Relaxed surfaces of SbSc4Br4Se (P3m1)

Miller indices refer to the conventional cell with roughly a = 3.9 Å, c = 20.1 Å. A slab's termination, or an adsorbate's site, needn't be the most stable one. Unless it was free, the lattice is the bulk crystal's, which may come from another functional.

A (0001) slab (4 Br, 1 Sb, 4 Sc and 1 Se atoms), relaxed in r2SCAN with the first 4 atoms held:
10
Lattice="3.9429 0 0 -1.9715 3.4147 0 0 0 31.221" pbc="T T F"
Sc 0 2.276 12.484
Br 1.971 1.138 14.129
Br 0 0 17.543
Sc 0 2.276 19.139
Br 0 2.276 7.452
Sc 1.971 1.138 9.091
Sb 0 0 10.788
Se 1.971 1.138 20.657
Sc 0 2.276 22.172
Br 0 0 23.774
